Relaxed structures from a DFT study of CCHCHC adsorbed on Al-terminated γ-TiAl(110)

They can include metastable forms and reference structures, such as a clean host or a free molecule. Learned potentials proposed many of the starting structures, and made any amorphous part.

A slab (Al48C4H2Ti36), relaxed in rev-vdW-DF2 with the first 48 atoms held:
90
Lattice="12.1905 0 0 -4.0635 11.2331 0 0 0 25" pbc="T T F"
Al 0 1.404 6
Al 4.064 1.404 6
Al 8.127 1.404 6
Al 0 4.212 6
Al 4.064 4.212 6
Al 8.127 4.212 6
Al 0 7.021 6
Al 4.064 7.021 6
Al 8.127 7.021 6
Al 0 9.829 6
Al 4.064 9.829 6
Al 8.127 9.829 6
Ti 2.032 0 7.404
Ti 6.095 0 7.404
Ti 10.159 0 7.404
Ti 2.032 2.808 7.404
Ti 6.095 2.808 7.404
Ti 10.159 2.808 7.404
Ti -2.032 5.617 7.404
Ti 2.032 5.617 7.404
Ti 6.095 5.617 7.404
Ti -2.032 8.425 7.404
Ti 2.032 8.425 7.404
Ti 6.095 8.425 7.404
Al 0 1.404 8.808
Al 4.064 1.404 8.808
Al 8.127 1.404 8.808
Al 0 4.212 8.808
Al 4.064 4.212 8.808
Al 8.127 4.212 8.808
Al 0 7.021 8.808
Al 4.064 7.021 8.808
Al 8.127 7.021 8.808
Al 0 9.829 8.808
Al 4.064 9.829 8.808
Al 8.127 9.829 8.808
Ti 2.032 0 10.212
Ti 6.095 0 10.212
Ti 10.159 0 10.212
Ti 2.032 2.808 10.212
Ti 6.095 2.808 10.212
Ti 10.159 2.808 10.212
Ti -2.032 5.617 10.212
Ti 2.032 5.617 10.212
Ti 6.095 5.617 10.212
Ti -2.032 8.425 10.212
Ti 2.032 8.425 10.212
Ti 6.095 8.425 10.212
Al 0.012 1.382 11.62
Al 8.115 1.391 11.618
Al 0.012 4.225 11.619
Al 8.115 4.235 11.619
Al -0.002 7.016 11.631
Al 4.063 7.011 11.634
Al 8.129 7.027 11.64
Al 0.001 9.838 11.634
Al 4.065 9.833 11.631
Al 8.125 9.823 11.64
Al 4.064 1.418 11.655
Al 4.063 4.198 11.655
Ti 10.159 2.808 12.908
Ti 2.032 8.425 13.02
Ti 6.115 0.013 13.061
Ti 1.966 2.802 13.105
Ti 6.161 2.814 13.105
Ti 2.012 5.604 13.061
Ti 6.105 5.619 13.068
Ti -1.995 8.413 13.054
Ti 6.059 8.436 13.054
Ti -2.041 11.231 13.068
Ti 10.15 0.04 13.164
Ti 10.167 5.577 13.164
Al 8.086 7.063 14.349
Al 8.168 9.787 14.349
Al 0.035 1.375 14.416
Al 4.066 1.421 14.361
Al 8.089 1.389 14.42
Al 0.038 4.228 14.419
Al 4.061 4.196 14.361
Al 8.092 4.241 14.417
Al 4.052 7 14.354
Al 0.052 7.056 14.359
Al 0.012 9.85 14.354
Al 4.012 9.794 14.359
C 10.157 1.401 14.699
C 10.159 4.216 14.699
C 10.153 2.108 15.971
C 10.153 3.509 15.971
H 10.152 1.557 16.922
H 10.149 4.06 16.922

A slab (Al48C4H2Ti36), relaxed in rev-vdW-DF2 with the first 48 atoms held:
90
Lattice="12.1905 0 0 -4.0635 11.2331 0 0 0 25" pbc="T T F"
Al 0 1.404 6
Al 4.064 1.404 6
Al 8.127 1.404 6
Al 0 4.212 6
Al 4.064 4.212 6
Al 8.127 4.212 6
Al 0 7.021 6
Al 4.064 7.021 6
Al 8.127 7.021 6
Al 0 9.829 6
Al 4.064 9.829 6
Al 8.127 9.829 6
Ti 2.032 0 7.404
Ti 6.095 0 7.404
Ti 10.159 0 7.404
Ti 2.032 2.808 7.404
Ti 6.095 2.808 7.404
Ti 10.159 2.808 7.404
Ti -2.032 5.617 7.404
Ti 2.032 5.617 7.404
Ti 6.095 5.617 7.404
Ti -2.032 8.425 7.404
Ti 2.032 8.425 7.404
Ti 6.095 8.425 7.404
Al 0 1.404 8.808
Al 4.064 1.404 8.808
Al 8.127 1.404 8.808
Al 0 4.212 8.808
Al 4.064 4.212 8.808
Al 8.127 4.212 8.808
Al 0 7.021 8.808
Al 4.064 7.021 8.808
Al 8.127 7.021 8.808
Al 0 9.829 8.808
Al 4.064 9.829 8.808
Al 8.127 9.829 8.808
Ti 2.032 0 10.212
Ti 6.095 0 10.212
Ti 10.159 0 10.212
Ti 2.032 2.808 10.212
Ti 6.095 2.808 10.212
Ti 10.159 2.808 10.212
Ti -2.032 5.617 10.212
Ti 2.032 5.617 10.212
Ti 6.095 5.617 10.212
Ti -2.032 8.425 10.212
Ti 2.032 8.425 10.212
Ti 6.095 8.425 10.212
Al 8.107 1.441 11.64
Al 0.024 4.212 11.637
Al 8.097 4.186 11.649
Al -0.006 7.022 11.631
Al 4.072 7.008 11.627
Al 8.123 7.002 11.601
Al 4.088 9.828 11.598
Al 8.117 9.844 11.598
Al 0.042 1.439 11.654
Al 4.059 1.372 11.668
Al 4.054 4.206 11.67
Al -0.002 9.813 11.652
Ti 10.15 0.067 12.998
Ti 6.127 5.626 13.001
Ti 10.138 5.596 13.049
Ti -2.145 8.405 13.023
Ti 2.105 8.403 13.015
Ti 6.145 8.45 12.965
Ti -2.12 11.177 13.041
Ti 2.141 11.184 12.984
Ti 10.189 2.826 13.056
Ti 2.002 5.616 13.123
Ti 5.747 2.772 13.503
Ti 2.305 2.687 13.562
Al 8.112 1.442 14.349
Al -0.083 7.038 14.32
Al 8.088 7.002 14.344
Al 4.183 7.208 14.339
Al 0.009 9.617 14.327
Al 4.118 9.871 14.336
Al 4.138 0.864 14.387
Al -0.03 1.39 14.352
Al 8.08 4.177 14.358
Al -0.094 4.26 14.385
Al 8.071 9.835 14.358
Al 4.128 4.674 14.49
C 1.998 4.444 14.776
C 4.247 2.759 14.931
C 2.041 3.442 15.805
C 3.155 2.564 15.857
H 1.236 3.299 16.541
H 3.148 1.769 16.62
